Relaxed crystal structures

Gd5O4(SeO3)2Br3 (C2/m), relaxed in r2SCAN+rVV10:
{"group": "C2/m", "cell": {"a": 12.403, "b": 5.474, "c": 9.978, "beta": 92.98}, "sites": [["Gd", "2a", 0, 0, 0], ["Gd", "4i", 0.2936, 0, 0.1034], ["Gd", "4i", 0.3888, 0, 0.7669], ["Se", "4i", 0.0781, 0, 0.6918], ["Br", "2d", 0, 0.5, 0.5], ["Br", "4i", 0.1841, 0, 0.3681], ["O", "4i", 0.2094, 0, 0.7371], ["O", "8j", 0.0434, 0.2371, 0.7982], ["O", "8j", 0.1474, 0.2532, 0.0588]]}

Ca2CuO2Br2 (I4/mmm), relaxed in r2SCAN+rVV10:
{"group": "I4/mmm", "cell": {"a": 3.845, "c": 17.198}, "sites": [["Cu", "2a", 0, 0, 0], ["O", "4c", 0, 0.5, 0], ["Ca", "4e", 0, 0, 0.4102], ["Br", "4e", 0, 0, 0.1716]]}

SrNi2O4Br (P21/m), relaxed in r2SCAN+rVV10:
{"group": "P2_1/m", "cell": {"a": 5.008, "b": 5.527, "c": 9.119, "beta": 94.03}, "sites": [["Ni", "2a", 0, 0, 0], ["Ni", "2e", 0.4962, 0.25, -0.0056], ["O", "4f", 0.3384, 0.0051, 0.1007], ["O", "2e", 0.8735, 0.25, 0.113], ["O", "2e", 0.1234, 0.25, 0.8862], ["Sr", "2e", 0.2187, 0.25, 0.3206], ["Br", "2e", 0.7485, 0.25, 0.5216]]}

SrNi2O4Br (P21/m), relaxed in r2SCAN:
{"group": "P2_1/m", "cell": {"a": 5.028, "b": 5.537, "c": 9.24, "beta": 94.1}, "sites": [["Ni", "2a", 0, 0, 0], ["Ni", "2e", 0.4963, 0.25, -0.0055], ["O", "4f", 0.3382, 0.0052, 0.0992], ["O", "2e", 0.8749, 0.25, 0.1118], ["O", "2e", 0.123, 0.25, 0.888], ["Sr", "2e", 0.2184, 0.25, 0.3184], ["Br", "2e", 0.749, 0.25, 0.5195]]}

Ba2Ni5O10Br2 (P-1), relaxed in r2SCAN+rVV10:
{"group": "P-1", "cell": {"a": 4.868, "b": 7.463, "c": 9.492, "alpha": 88.44, "beta": 95.04, "gamma": 110.74}, "sites": [["Ni", "1a", 0, 0, 0], ["Ni", "2i", 0.5961, 0.2022, -0.004], ["Ni", "2i", 0.1977, 0.4, -0.0022], ["O", "2i", 0.349, 1.0156, 0.1036], ["O", "2i", 0.9536, 0.1987, 0.1018], ["O", "2i", 0.5442, 0.4129, 0.1059], ["O", "2i", 0.1506, 0.5973, 0.1007], ["O", "2i", 0.7614, 0.7981, 0.1029], ["Ba", "2i", 0.3392, 0.2097, 0.3298], ["Br", "2i", 0.8905, 0.2331, 0.5521]]}

Sr2Ni5O10Br2 (P-1), relaxed in r2SCAN+rVV10:
{"group": "P-1", "cell": {"a": 4.853, "b": 7.475, "c": 9.018, "alpha": 84.77, "beta": 95.65, "gamma": 110.56}, "sites": [["Ni", "1a", 0, 0, 0], ["Ni", "2i", 0.5965, 0.2026, -0.0045], ["Ni", "2i", 0.198, 0.4005, -0.0032], ["O", "2i", 0.3469, 0.008, 0.11], ["O", "2i", 0.9523, 0.1905, 0.1064], ["O", "2i", 0.5402, 0.4029, 0.1123], ["O", "2i", 0.1485, 0.5882, 0.1065], ["O", "2i", 0.758, 0.7893, 0.1088], ["Sr", "2i", 0.317, 0.1831, 0.327], ["Br", "2i", 0.878, 0.2277, 0.5264]]}

UO2Br (Cmcm), relaxed in r2SCAN+rVV10:
{"group": "Cmcm", "cell": {"a": 4.114, "b": 20.158, "c": 4.001}, "sites": [["U", "4c", 0, 0.078, 0.25], ["O", "4c", 0, 0.5778, 0.25], ["O", "4c", 0, 0.9641, 0.25], ["Br", "4c", 0, 0.8143, 0.25]]}
